Relaxed structures from a DFT study of the coincidence interface of Pnma NiSi(010) with two sheets of graphene

They can include metastable forms and reference structures, such as a clean host or a free molecule. Learned potentials proposed many of the starting structures, and made any amorphous part.

A slab (C84Ni42Si42), relaxed in r2SCAN+rVV10 with the first 42 atoms held:
168
Lattice="5.0979 5.5565 0 -10.1958 11.1131 0 0 0 24.2858" pbc="T T F"
C 0 0 18.298
C 1.699 1.852 18.298
C -0.728 2.381 18.298
C 0.647 2.822 18.298
C -1.78 3.352 18.298
C 3.399 3.704 18.298
C 0.971 4.234 18.298
C 2.347 4.675 18.298
C -1.457 4.763 18.298
C -0.081 5.204 18.298
C -3.884 5.292 18.298
C -2.508 5.733 18.298
C 2.67 6.086 18.298
C -4.936 6.262 18.298
C 4.046 6.527 18.298
C 0.243 6.615 18.298
C -2.185 7.144 18.298
C 1.618 7.056 18.298
C -0.809 7.585 18.298
C -4.612 7.673 18.298
C -3.237 8.114 18.298
C -7.04 8.203 18.298
C 1.942 8.467 18.298
C -5.664 8.644 18.298
C -0.486 8.996 18.298
C -8.092 9.173 18.298
C 0.89 9.437 18.298
C -2.913 9.526 18.298
C -1.537 9.967 18.298
C -5.341 10.055 18.298
C -3.965 10.496 18.298
C -7.768 10.584 18.298
C -6.393 11.025 18.298
C -1.214 11.378 18.298
C -8.82 11.554 18.298
C -3.641 11.907 18.298
C -2.266 12.348 18.298
C -6.069 12.436 18.298
C -4.693 12.877 18.298
C -7.121 13.406 18.298
C -4.37 14.288 18.298
C -5.422 15.258 18.298
Si -0.656 1.296 4.524
Si 1.83 4.819 4.473
Si -5.373 6.381 4.505
Si -0.334 6.434 4.536
Si -8.001 10.005 4.509
Si -2.844 10.005 4.506
Si -5.579 12.28 4.499
Ni 1.102 2.666 4.633
Si -3.194 4.772 4.588
Ni -3.67 7.875 4.637
Ni -6.244 8.552 4.614
Ni -6.592 14.369 4.551
Ni -1.392 3.406 4.701
Ni 1.291 8.103 4.701
Ni -1.136 8.597 4.737
Ni -3.782 13.526 4.661
Ni -9.136 11.502 5.884
Si -4.938 14.946 5.914
Ni 3.592 5.383 6.03
Ni -6.437 10.768 5.956
Ni -3.896 11.374 6.005
Si -2.16 12.823 6.043
Si -7.464 12.955 5.965
Si -4.699 9.211 6.104
Si 0.215 3.898 6.227
Ni -1.305 10.734 6.232
Ni -1.424 5.385 6.329
Si -2.237 7.514 6.338
Si 2.779 7.596 6.301
Ni -3.895 5.934 6.415
Ni 1.133 6.05 6.355
Si 0.38 9.257 6.362
Ni -3.893 13.568 7.463
Ni -6.412 8.713 7.613
Si -8.158 10.217 7.564
Si -5.585 12.067 7.589
Ni -6.453 14.256 7.612
Si -0.407 0.947 7.709
Ni 1.232 2.476 7.683
Si -2.974 10.246 7.831
Si 2.133 4.699 7.87
Si -5.529 6.523 7.936
Ni -1.284 3.193 7.971
Si -0.376 6.556 8.032
Ni -3.866 8.074 7.988
Ni -1.262 8.793 8.009
Si -2.94 4.74 8.089
Ni 1.284 8.097 8.142
Ni -6.647 10.822 9.165
Ni -4.015 11.633 9.23
Si -2.391 13.138 9.243
Si -4.839 14.628 9.207
Si -7.415 12.974 9.275
Si 0.422 3.665 9.447
Ni 3.8 5.186 9.37
Ni -9.066 11.331 9.363
Si -2.24 7.459 9.542
Si -4.988 9.438 9.48
Si 2.994 7.307 9.578
Ni -1.291 5.273 9.673
Ni 1.26 5.799 9.725
Ni -1.416 10.996 9.699
Ni -3.965 6.043 9.759
Si 0.242 9.457 9.751
Ni 1.4 8.028 10.969
Ni -7.324 8.984 10.981
Ni 1.399 2.298 11.053
Ni -1.045 3.05 11.106
Si -5.911 7.182 11.125
Ni -3.965 8.291 11.107
Ni -1.451 8.766 11.15
Si -3.086 10.436 11.135
Si -0.355 0.869 11.17
Ni -6.304 13.252 11.215
Si -2.872 4.463 11.266
Si -0.285 6.706 11.302
Ni -5.237 10.991 11.272
Si -7.622 11.305 11.309
Si -4.057 13.099 11.278
Ni -4.793 15.373 11.272
Si 3.054 4.2 11.406
Si 0.766 4.464 11.801
Si -2.674 6.776 11.987
Ni -1.227 5.163 12.617
C 0.421 1.28 14.926
C -0.632 2.251 14.93
C 2.12 3.132 14.941
C -0.303 3.656 14.93
C -2.747 4.191 14.921
C -1.363 4.632 14.88
C 3.819 4.985 14.932
C -3.796 5.163 14.949
C 2.766 5.959 14.943
C -1.035 6.051 14.913
C -5.896 7.105 14.921
C 3.09 7.368 14.928
C -4.523 7.549 14.943
C 0.662 7.897 14.943
C -6.948 8.076 14.904
C 2.035 8.339 14.932
C -1.769 8.429 14.948
C -0.393 8.869 14.932
C -4.197 8.957 14.926
C -2.824 9.4 14.931
C -6.623 9.485 14.899
C -5.25 9.928 14.902
C -9.049 10.013 14.906
C -0.07 10.278 14.931
C -7.675 10.456 14.901
C -2.497 10.809 14.912
C -4.924 11.337 14.899
C -1.124 11.251 14.92
C -3.55 11.78 14.903
C -7.349 11.865 14.909
C -5.976 12.308 14.906
C -8.402 12.836 14.923
C -3.224 13.189 14.9
C -5.65 13.718 14.912
C -4.277 14.16 14.904
C -6.702 14.689 14.93
C -5.003 16.541 14.921
C 1.07 4.103 14.958
C 1.394 5.517 14.961
C 0.345 6.49 14.954
C -3.47 6.577 14.961
C -2.096 7.024 14.967

A slab (C84Ni42Si42), relaxed in r2SCAN+rVV10 with the first 42 atoms held:
168
Lattice="5.0979 5.5565 0 -10.1958 11.1131 0 0 0 24.2858" pbc="T T F"
C 0 0 18.298
C 1.699 1.852 18.298
C -0.728 2.381 18.298
C 0.647 2.822 18.298
C -1.78 3.352 18.298
C 3.399 3.704 18.298
C 0.971 4.234 18.298
C 2.347 4.675 18.298
C -1.457 4.763 18.298
C -0.081 5.204 18.298
C -3.884 5.292 18.298
C -2.508 5.733 18.298
C 2.67 6.086 18.298
C -4.936 6.262 18.298
C 4.046 6.527 18.298
C 0.243 6.615 18.298
C -2.185 7.144 18.298
C 1.618 7.056 18.298
C -0.809 7.585 18.298
C -4.612 7.673 18.298
C -3.237 8.114 18.298
C -7.04 8.203 18.298
C 1.942 8.467 18.298
C -5.664 8.644 18.298
C -0.486 8.996 18.298
C -8.092 9.173 18.298
C 0.89 9.437 18.298
C -2.913 9.526 18.298
C -1.537 9.967 18.298
C -5.341 10.055 18.298
C -3.965 10.496 18.298
C -7.768 10.584 18.298
C -6.393 11.025 18.298
C -1.214 11.378 18.298
C -8.82 11.554 18.298
C -3.641 11.907 18.298
C -2.266 12.348 18.298
C -6.069 12.436 18.298
C -4.693 12.877 18.298
C -7.121 13.406 18.298
C -4.37 14.288 18.298
C -5.422 15.258 18.298
Si -7.84 10.679 4.52
Si -5.422 12.886 4.516
Si -0.42 1.874 4.594
Si 2.106 5.422 4.583
Si -5.195 7.063 4.617
Si -0.156 7.123 4.625
Ni -6.093 9.222 4.645
Si -2.695 10.661 4.58
Ni -3.635 14.19 4.639
Ni -6.343 14.989 4.611
Ni 1.334 3.279 4.698
Si -2.957 5.386 4.688
Ni -3.501 8.532 4.719
Ni -1.18 3.982 4.754
Ni 1.49 8.73 4.77
Ni -0.963 9.276 4.768
Ni -6.289 11.426 6.042
Ni -8.911 12.127 5.991
Ni -3.743 12.055 6.048
Si -4.714 15.538 6.039
Ni 3.831 5.984 6.149
Si -7.139 7.975 6.098
Si -4.562 9.89 6.149
Si -7.241 13.614 6.072
Si 0.415 4.509 6.273
Ni -1.142 11.41 6.27
Si -2.088 2.629 6.351
Ni -1.215 5.996 6.37
Ni 1.341 6.661 6.411
Si -2.012 8.134 6.36
Si 0.542 9.909 6.39
Ni -3.689 6.577 6.488
Ni -3.705 14.199 7.646
Ni 1.422 3.123 7.749
Ni -6.248 9.375 7.717
Si -7.994 10.852 7.688
Si -5.375 12.69 7.687
Si -0.177 1.529 7.847
Ni -6.242 14.883 7.752
Si -5.38 7.246 7.915
Si -2.814 10.931 7.871
Si 2.341 5.342 7.961
Ni -3.646 8.737 7.973
Ni -1.097 9.415 8.025
Ni -1.076 3.784 8.053
Si -2.68 5.345 8.114
Si -0.213 7.194 8.094
Ni 1.491 8.696 8.122
Ni -6.458 11.47 9.267
Si -7.286 13.578 9.347
Si -7.251 8.213 9.428
Si -4.726 10.105 9.398
Ni -3.867 12.279 9.44
Si 0.593 4.304 9.515
Ni 3.98 5.793 9.51
Ni -8.89 11.863 9.542
Si -4.632 15.144 9.467
Ni -3.77 6.728 9.589
Si 0.478 10.131 9.601
Ni -1.278 11.626 9.569
Si -1.944 2.374 9.672
Si -2.006 8.15 9.712
Ni -1.121 5.961 9.815
Ni 1.392 6.485 9.764
Ni 1.543 8.772 10.985
Ni -3.62 9.048 11.015
Ni 1.595 2.937 11.146
Ni -7.538 9.776 11.061
Ni -0.939 3.737 11.165
Ni -1.08 9.683 11.186
Ni -6.012 13.717 11.222
Si -0.188 1.535 11.287
Si -2.878 11.188 11.317
Si 3.152 4.668 11.445
Si -2.887 5.336 11.415
Si -0.212 7.478 11.398
Ni -5.219 11.067 11.434
Si -7.49 11.988 11.443
Ni -4.832 15.996 11.497
Si -5.102 6.377 11.555
Si -5.72 8.721 11.59
Si -3.821 13.586 11.554
Si 0.888 5.197 11.768
Ni -1.067 5.84 12.656
C -1.08 6.015 14.82
C 0.376 1.247 14.94
C -0.677 2.219 14.923
C 2.073 3.1 14.949
C -0.351 3.625 14.909
C 1.023 4.071 14.945
C -2.788 4.157 14.892
C -1.409 4.593 14.853
C -3.839 5.13 14.913
C 2.723 5.925 14.95
C -3.516 6.541 14.907
C 0.305 6.459 14.91
C -2.145 6.991 14.861
C -5.942 7.069 14.948
C 3.046 7.334 14.921
C -4.566 7.512 14.934
C 0.619 7.867 14.923
C 1.991 8.307 14.915
C -1.814 8.398 14.899
C -0.438 8.837 14.914
C -4.241 8.922 14.929
C -2.867 9.366 14.922
C -6.668 9.45 14.947
C -5.294 9.893 14.939
C -9.094 9.979 14.947
C -0.114 10.245 14.927
C -7.72 10.421 14.946
C -2.542 10.775 14.938
C -1.169 11.217 14.941
C -4.969 11.303 14.938
C -3.595 11.746 14.946
C -7.395 11.831 14.942
C -6.021 12.274 14.943
C -8.448 12.803 14.943
C -5.696 13.684 14.949
C -5.048 16.507 14.944
C 3.774 4.952 14.951
C 1.351 5.483 14.954
C -6.994 8.04 14.952
C -3.27 13.154 14.951
C -4.323 14.126 14.952
C -6.748 14.656 14.953

A slab (C84Ni43Si43), relaxed in r2SCAN+rVV10 with the first 42 atoms held:
170
Lattice="5.0979 5.5565 0 -10.1958 11.1131 0 0 0 24.2858" pbc="T T F"
C 0 0 18.298
C 1.699 1.852 18.298
C -0.728 2.381 18.298
C 0.647 2.822 18.298
C -1.78 3.352 18.298
C 3.399 3.704 18.298
C 0.971 4.234 18.298
C 2.347 4.675 18.298
C -1.457 4.763 18.298
C -0.081 5.204 18.298
C -3.884 5.292 18.298
C -2.508 5.733 18.298
C 2.67 6.086 18.298
C -4.936 6.262 18.298
C 4.046 6.527 18.298
C 0.243 6.615 18.298
C -2.185 7.144 18.298
C 1.618 7.056 18.298
C -0.809 7.585 18.298
C -4.612 7.673 18.298
C -3.237 8.114 18.298
C -7.04 8.203 18.298
C 1.942 8.467 18.298
C -5.664 8.644 18.298
C -0.486 8.996 18.298
C -8.092 9.173 18.298
C 0.89 9.437 18.298
C -2.913 9.526 18.298
C -1.537 9.967 18.298
C -5.341 10.055 18.298
C -3.965 10.496 18.298
C -7.768 10.584 18.298
C -6.393 11.025 18.298
C -1.214 11.378 18.298
C -8.82 11.554 18.298
C -3.641 11.907 18.298
C -2.266 12.348 18.298
C -6.069 12.436 18.298
C -4.693 12.877 18.298
C -7.121 13.406 18.298
C -4.37 14.288 18.298
C -5.422 15.258 18.298
Si -0.532 5.299 4.344
Si 2.054 8.771 4.348
Ni -1.318 1.763 4.443
Si 2.007 3.245 4.39
Si 4.61 5.181 4.355
Ni -1.389 7.419 4.437
Si -3.116 8.899 4.388
Si -5.656 10.844 4.417
Si -0.606 10.994 4.362
Si -3.188 14.506 4.397
Ni 1.206 6.69 4.454
Ni -3.953 6.816 4.46
Ni -6.518 7.535 4.477
Ni -8.986 12.226 4.451
Ni -3.943 12.346 4.483
Ni -6.449 12.961 4.494
Ni -1.453 3.927 5.915
Ni -4.045 4.63 5.864
Si -2.369 6.12 5.922
Si 0.178 8.017 5.931
Ni -1.479 9.589 5.91
Si 0.214 2.379 5.996
Ni 1.095 4.575 5.991
Si 2.765 6.1 5.982
Si -4.929 8.064 6.017
Ni -4.027 10.237 6.02
Si -7.472 11.704 6.04
Si -2.38 11.792 6.026
Ni -6.57 15.059 6.03
Ni -6.605 9.564 6.071
Ni -9.142 10.185 6.125
Si -4.899 13.568 6.06
Ni -1.402 1.835 7.639
Si -3.085 3.377 7.55
Si -0.52 5.204 7.57
Ni 1.142 6.735 7.634
Ni -3.907 6.783 7.624
Ni -1.393 7.405 7.589
Si -3.044 8.959 7.637
Si -0.51 10.843 7.593
Si 2.066 3.36 7.698
Ni -6.495 7.478 7.72
Si -5.597 10.753 7.746
Ni -9.053 12.255 7.731
Ni -6.505 12.954 7.712
Si 4.549 5.186 7.782
Si -8.188 8.987 7.82
Ni -3.953 12.32 7.751
Ni -1.517 3.925 9.146
Si 0.176 8.197 9.14
Ni 1.042 4.614 9.219
Ni -4.035 4.682 9.163
Ni -1.507 9.603 9.223
Si 0.205 2.47 9.321
Si -2.214 6.073 9.282
Si 2.676 6.283 9.324
Si -4.836 7.995 9.342
Si -7.476 11.656 9.346
Si -2.361 11.724 9.341
Si -5.003 13.568 9.346
Ni -4.005 10.158 9.393
Ni -6.523 9.491 9.456
Ni 3.587 4.087 9.563
Ni -9.179 10.164 9.588
Ni 0.059 6.417 10.43
Ni -3.803 6.629 10.764
Ni -6.347 7.263 10.897
Si -2.9 8.603 10.949
Ni 1.128 1.295 11.002
Ni -1.388 2.165 11.02
Ni -3.949 12.406 10.977
Ni -6.573 12.893 11
Si -5.459 10.798 11.088
Si 1.961 3.378 11.188
Si -0.466 4.327 11.233
Si -7.907 8.823 11.213
Si -0.206 10.713 11.239
Ni -2.865 4.361 11.397
Si 4.479 5.545 11.413
Ni 2.22 5.607 11.363
Ni -0.628 8.541 11.4
Ni -2.395 10.62 11.418
Si 1.52 7.791 11.547
Si -5.17 14.422 11.748
Si -1.771 6.483 11.757
Si -7.675 11.029 11.997
C 0.394 1.36 14.947
C -0.66 2.33 14.938
C 2.092 3.213 14.945
C -0.335 3.74 14.937
C 1.039 4.183 14.94
C -2.762 4.269 14.925
C -1.388 4.711 14.936
C 3.792 5.064 14.95
C -3.816 5.241 14.911
C 1.365 5.592 14.936
C 2.739 6.035 14.94
C -1.063 6.12 14.93
C 0.312 6.564 14.933
C -3.492 6.651 14.909
C -2.118 7.094 14.919
C -5.917 7.18 14.893
C 3.064 7.444 14.938
C -4.544 7.622 14.895
C 0.636 7.973 14.927
C -6.971 8.151 14.907
C 2.011 8.415 14.932
C -1.791 8.504 14.911
C -0.418 8.945 14.915
C -4.218 9.032 14.894
C -2.844 9.474 14.893
C -6.644 9.56 14.924
C -5.271 10.003 14.907
C -0.092 10.355 14.904
C -7.699 10.532 14.943
C -2.519 10.885 14.885
C -1.144 11.327 14.892
C -4.946 11.415 14.917
C -7.374 11.947 14.949
C -3.573 11.857 14.902
C -5.999 12.386 14.943
C -3.247 13.266 14.918
C -5.676 13.796 14.949
C -4.3 14.238 14.946
C -9.075 10.091 14.957
C -10.127 11.063 14.954
C -8.429 12.917 14.952
C -6.729 14.768 14.952

A slab (C84Ni43Si43), relaxed in r2SCAN+rVV10 with the first 42 atoms held:
170
Lattice="5.0979 5.5565 0 -10.1958 11.1131 0 0 0 24.2858" pbc="T T F"
C 0 0 18.298
C 1.699 1.852 18.298
C -0.728 2.381 18.298
C 0.647 2.822 18.298
C -1.78 3.352 18.298
C 3.399 3.704 18.298
C 0.971 4.234 18.298
C 2.347 4.675 18.298
C -1.457 4.763 18.298
C -0.081 5.204 18.298
C -3.884 5.292 18.298
C -2.508 5.733 18.298
C 2.67 6.086 18.298
C -4.936 6.262 18.298
C 4.046 6.527 18.298
C 0.243 6.615 18.298
C -2.185 7.144 18.298
C 1.618 7.056 18.298
C -0.809 7.585 18.298
C -4.612 7.673 18.298
C -3.237 8.114 18.298
C -7.04 8.203 18.298
C 1.942 8.467 18.298
C -5.664 8.644 18.298
C -0.486 8.996 18.298
C -8.092 9.173 18.298
C 0.89 9.437 18.298
C -2.913 9.526 18.298
C -1.537 9.967 18.298
C -5.341 10.055 18.298
C -3.965 10.496 18.298
C -7.768 10.584 18.298
C -6.393 11.025 18.298
C -1.214 11.378 18.298
C -8.82 11.554 18.298
C -3.641 11.907 18.298
C -2.266 12.348 18.298
C -6.069 12.436 18.298
C -4.693 12.877 18.298
C -7.121 13.406 18.298
C -4.37 14.288 18.298
C -5.422 15.258 18.298
Si 4.483 5.238 4.333
Si -0.703 5.439 4.346
Si 1.924 8.845 4.347
Ni -1.454 1.816 4.419
Si 1.952 3.233 4.382
Ni 1.061 6.781 4.448
Si -3.339 9.075 4.412
Si -5.677 10.789 4.418
Si -0.731 11.103 4.375
Ni -9.093 12.248 4.438
Si -3.32 14.558 4.403
Ni -4.093 6.942 4.488
Ni -1.577 7.545 4.457
Ni -6.619 7.644 4.5
Ni -4.024 12.372 4.51
Ni -6.514 12.938 4.506
Si 0.082 2.432 5.949
Ni -1.58 3.997 5.881
Ni 0.962 4.622 5.898
Ni -4.178 4.712 5.866
Si 2.636 6.141 5.945
Si -2.51 6.203 5.937
Si 0.033 8.105 5.92
Ni -1.611 9.693 5.903
Ni 3.511 3.986 6.005
Si -7.587 11.743 6.038
Si -5.041 8.149 6.087
Ni -6.729 9.626 6.103
Ni -9.267 10.234 6.12
Si -2.479 11.902 6.083
Si -4.998 13.609 6.078
Ni -4.136 10.338 6.181
Si -0.624 5.233 7.545
Si 1.89 8.985 7.522
Ni -1.531 1.883 7.605
Ni 1.02 6.788 7.593
Ni -1.486 7.444 7.606
Si -0.629 10.908 7.617
Ni 0.999 1.208 7.701
Si 1.897 3.436 7.653
Ni -4.009 6.843 7.674
Si -3.098 8.988 7.662
Ni -6.652 13.037 7.698
Si 4.408 5.244 7.761
Ni -6.597 7.568 7.78
Si -5.768 10.85 7.795
Ni -4.07 12.415 7.802
Si -8.291 9.075 7.851
Ni -1.636 3.951 9.126
Ni -4.139 4.721 9.147
Ni 0.897 4.67 9.227
Si 0.076 8.239 9.153
Si 0.086 2.5 9.332
Si -2.303 6.1 9.296
Si 2.534 6.355 9.308
Ni -1.599 9.666 9.277
Ni -4.109 10.255 9.274
Si -7.623 11.727 9.309
Si -5.17 13.682 9.326
Si -4.94 8.114 9.372
Si -2.448 11.786 9.365
Ni 3.412 4.162 9.528
Ni -6.633 9.617 9.584
Ni -9.344 10.248 9.562
Ni -0.071 6.485 10.47
Ni -3.925 6.674 10.734
Ni -6.434 7.335 10.91
Ni -4.107 12.481 10.867
Ni 1.076 1.289 10.979
Ni -1.507 2.201 11.018
Si -3.081 8.66 11.034
Ni -6.716 13.007 10.951
Si 1.799 3.418 11.188
Si -0.604 4.381 11.218
Si -0.355 10.766 11.184
Si 4.368 5.575 11.347
Ni 2.101 5.658 11.346
Si -8.057 8.841 11.253
Ni -2.987 4.412 11.385
Si -5.046 10.532 11.396
Ni -0.785 8.6 11.452
Ni -2.586 10.681 11.451
Si 1.395 7.85 11.552
Si -1.915 6.531 11.766
Si -7.351 10.983 11.765
Si -5.273 14.446 11.764
C 0.351 1.307 14.929
C -0.703 2.277 14.924
C 2.05 3.159 14.931
C -0.378 3.687 14.925
C 0.996 4.13 14.927
C -2.805 4.217 14.924
C -1.431 4.658 14.93
C 3.749 5.011 14.935
C -3.859 5.188 14.918
C 1.322 5.539 14.926
C 2.696 5.982 14.927
C -1.106 6.068 14.931
C 0.269 6.51 14.929
C -3.535 6.598 14.921
C -2.161 7.041 14.928
C -5.961 7.127 14.907
C 3.021 7.392 14.926
C -4.587 7.569 14.913
C 0.593 7.921 14.926
C -7.014 8.099 14.918
C 1.968 8.363 14.927
C -1.835 8.452 14.925
C -0.461 8.893 14.922
C -4.262 8.979 14.917
C -2.888 9.422 14.915
C -6.688 9.508 14.934
C -9.116 10.039 14.947
C -5.314 9.951 14.926
C -0.135 10.303 14.914
C -7.742 10.48 14.946
C -2.562 10.832 14.905
C -1.188 11.274 14.907
C -4.989 11.362 14.93
C -3.616 11.804 14.917
C -7.417 11.892 14.945
C -6.043 12.333 14.942
C -8.471 12.862 14.936
C -3.29 13.213 14.925
C -5.718 13.743 14.942
C -4.343 14.185 14.943
C -6.772 14.715 14.939
C -5.072 16.566 14.938

A slab (C84Ni44Si44), relaxed in r2SCAN+rVV10 with the first 42 atoms held:
172
Lattice="5.0979 5.5565 0 -10.1958 11.1131 0 0 0 24.2858" pbc="T T F"
C 0 0 18.298
C 1.699 1.852 18.298
C -0.728 2.381 18.298
C 0.647 2.822 18.298
C -1.78 3.352 18.298
C 3.399 3.704 18.298
C 0.971 4.234 18.298
C 2.347 4.675 18.298
C -1.457 4.763 18.298
C -0.081 5.204 18.298
C -3.884 5.292 18.298
C -2.508 5.733 18.298
C 2.67 6.086 18.298
C -4.936 6.262 18.298
C 4.046 6.527 18.298
C 0.243 6.615 18.298
C -2.185 7.144 18.298
C 1.618 7.056 18.298
C -0.809 7.585 18.298
C -4.612 7.673 18.298
C -3.237 8.114 18.298
C -7.04 8.203 18.298
C 1.942 8.467 18.298
C -5.664 8.644 18.298
C -0.486 8.996 18.298
C -8.092 9.173 18.298
C 0.89 9.437 18.298
C -2.913 9.526 18.298
C -1.537 9.967 18.298
C -5.341 10.055 18.298
C -3.965 10.496 18.298
C -7.768 10.584 18.298
C -6.393 11.025 18.298
C -1.214 11.378 18.298
C -8.82 11.554 18.298
C -3.641 11.907 18.298
C -2.266 12.348 18.298
C -6.069 12.436 18.298
C -4.693 12.877 18.298
C -7.121 13.406 18.298
C -4.37 14.288 18.298
C -5.422 15.258 18.298
Si 4.296 5.328 4.142
Si -3.284 8.939 4.102
Si -5.836 10.926 4.144
Si -0.736 10.97 4.141
Ni 0.924 1.219 4.245
Si 1.74 3.335 4.157
Si -0.777 5.328 4.162
Ni -4.097 6.826 4.192
Ni 0.955 6.764 4.248
Ni -6.643 7.523 4.236
Ni -1.577 7.451 4.228
Si 1.774 8.873 4.158
Ni -4.123 12.377 4.217
Ni -6.708 13.027 4.199
Si -3.306 14.493 4.152
Ni -1.608 1.879 4.255
Ni -4.233 4.686 5.745
Ni -6.759 9.6 5.744
Ni -1.666 9.619 5.72
Ni -4.2 10.26 5.743
Si -7.676 11.74 5.735
Si -5.151 13.638 5.725
Si -0.063 2.47 5.794
Ni -1.715 4.009 5.777
Ni 3.374 4.006 5.772
Ni 0.835 4.644 5.803
Si -2.593 6.233 5.788
Si 2.495 6.172 5.8
Si -0.041 8.042 5.779
Si -5.039 8.092 5.768
Ni -9.374 10.238 5.767
Si -2.555 11.806 5.754
Ni -6.683 7.564 7.348
Ni 0.912 1.154 7.418
Si 1.843 3.385 7.446
Si -0.756 5.259 7.43
Si 1.778 8.972 7.429
Si -5.797 10.787 7.444
Si -0.688 10.899 7.374
Ni -4.218 12.379 7.367
Ni -6.705 13.003 7.434
Si -3.307 14.576 7.426
Ni -1.659 1.843 7.486
Si 4.315 5.184 7.526
Ni 0.903 6.775 7.499
Ni -4.085 6.874 7.504
Ni -1.592 7.473 7.477
Si -3.145 9.11 7.469
Ni -1.716 3.961 8.996
Ni -4.193 4.743 9.048
Si -0.051 8.237 9.044
Si -7.672 11.683 8.995
Si -0.005 2.396 9.06
Ni 0.825 4.536 9.065
Si -4.829 8.338 9.105
Ni -6.79 9.524 9.062
Ni -4.131 10.426 9.097
Si -2.892 12.301 9.13
Si -2.4 6.157 9.232
Si 2.346 6.305 9.216
Ni -1.633 9.767 9.17
Si -5.149 13.553 9.221
Ni -4.282 15.674 9.209
Ni 3.347 4.031 9.284
Ni -5.866 6.478 9.411
Ni 0.076 6.417 10.301
Si 4.261 5.577 10.722
Ni -9.134 12.162 10.732
Ni -1.501 2.152 10.794
Ni -3.914 6.986 10.843
Ni -6.746 12.878 10.754
Ni -3.013 13.815 10.834
Si 1.54 3.208 10.901
Si -2.806 8.982 10.974
Si -0.772 4.435 11.055
Si -7.057 10.597 11.127
Si -4.773 11.795 11.051
Ni -5.103 9.375 11.166
Si -0.23 10.742 11.248
Ni -2.588 11.292 11.163
Ni -3.113 4.302 11.312
Ni 2.119 5.381 11.327
Ni -0.495 8.584 11.298
Si -1.812 6.664 11.59
Si 1.501 7.655 11.572
Si -6.133 7.388 11.725
Si -4.181 15.5 11.756
Si -6.559 14.771 11.985
C 0.392 1.309 14.93
C -0.661 2.279 14.921
C 2.089 3.159 14.941
C -0.336 3.689 14.916
C 1.038 4.13 14.927
C -2.764 4.219 14.912
C -1.39 4.66 14.914
C -3.817 5.19 14.915
C 1.363 5.541 14.923
C 2.738 5.985 14.935
C -1.064 6.069 14.916
C 0.31 6.512 14.919
C -3.492 6.599 14.921
C -2.118 7.042 14.92
C -5.919 7.128 14.928
C 3.063 7.394 14.925
C -4.544 7.571 14.926
C 0.634 7.922 14.92
C -6.973 8.1 14.934
C 2.009 8.365 14.919
C -1.793 8.452 14.922
C -0.419 8.894 14.92
C -4.219 8.98 14.92
C -2.845 9.423 14.918
C -6.647 9.51 14.931
C -9.075 10.039 14.945
C -5.272 9.951 14.922
C -0.094 10.303 14.92
C -7.699 10.482 14.937
C -2.52 10.832 14.922
C -1.147 11.273 14.928
C -4.947 11.361 14.929
C -3.573 11.804 14.929
C -7.375 11.892 14.933
C -6 12.332 14.94
C -8.43 12.863 14.933
C -3.249 13.213 14.941
C -6.73 14.715 14.947
C -5.031 16.569 14.946
C 3.791 5.015 14.951
C -5.674 13.741 14.957
C -4.302 14.183 14.955
